Relaxed structures from a DFT study of the reaction (CH3)3CN* → CH3C(CH2)(CH3)N* + H* on Mo(110) precovered with 7.1 Cl per nm²

They can include metastable forms and reference structures, such as a clean host or a free molecule. Learned potentials proposed many of the starting structures, and made any amorphous part.

A slab (Cl8Mo64), relaxed in rev-vdW-DF2 with the first 32 atoms held:
72
Lattice="10.9074 0 0 -3.6358 10.2836 0 0 0 25" pbc="T T F"
Mo 0 0 6
Mo 2.727 0 6
Mo 5.454 0 6
Mo 8.181 0 6
Mo -0.909 2.571 6
Mo 1.818 2.571 6
Mo 4.545 2.571 6
Mo 7.272 2.571 6
Mo -1.818 5.142 6
Mo 0.909 5.142 6
Mo 3.636 5.142 6
Mo 6.363 5.142 6
Mo -2.727 7.713 6
Mo 0 7.713 6
Mo 2.727 7.713 6
Mo 5.454 7.713 6
Mo 0.909 1.285 8.226
Mo 3.636 1.285 8.226
Mo 6.363 1.285 8.226
Mo 9.089 1.285 8.226
Mo 0 3.856 8.226
Mo 2.727 3.856 8.226
Mo 5.454 3.856 8.226
Mo 8.181 3.856 8.226
Mo -0.909 6.427 8.226
Mo 1.818 6.427 8.226
Mo 4.545 6.427 8.226
Mo 7.272 6.427 8.226
Mo -1.818 8.998 8.226
Mo 0.909 8.998 8.226
Mo 3.636 8.998 8.226
Mo 6.363 8.998 8.226
Mo -0.895 2.579 10.445
Mo 1.796 2.573 10.419
Mo 0.923 5.103 10.442
Mo -1.8 5.153 10.401
Mo 0.012 7.691 10.426
Mo 2.719 7.705 10.442
Mo 10.9 0 10.49
Mo 4.549 2.575 10.492
Mo 7.276 2.585 10.453
Mo 3.641 5.137 10.469
Mo 6.352 5.146 10.499
Mo 5.443 7.728 10.5
Mo 8.149 7.738 10.5
Mo -0.908 10.279 10.474
Mo 1.825 10.264 10.498
Mo 4.553 10.276 10.455
Mo 9.053 1.248 12.536
Mo 1.797 6.486 12.527
Mo 3.553 1.348 12.563
Mo 8.207 3.832 12.63
Mo -0.102 3.904 12.58
Mo -0.908 6.421 12.591
Mo 4.57 6.441 12.65
Mo 7.394 6.366 12.585
Mo -1.692 8.926 12.576
Mo 0.94 1.292 12.691
Mo 6.326 1.293 12.69
Mo 2.715 3.814 12.7
Mo 5.439 3.855 12.665
Mo 3.669 8.987 12.665
Mo 0.894 9.026 12.754
Mo 6.351 9.024 12.89
Cl 4.651 0.546 14.595
Cl 1.031 3.095 14.584
Cl 6.921 3.066 14.596
Cl 4.066 4.696 14.616
Cl 6.25 7.129 14.612
Cl 2.209 7.852 14.578
Cl -2.74 9.863 14.578
Cl 4.886 10.174 14.62
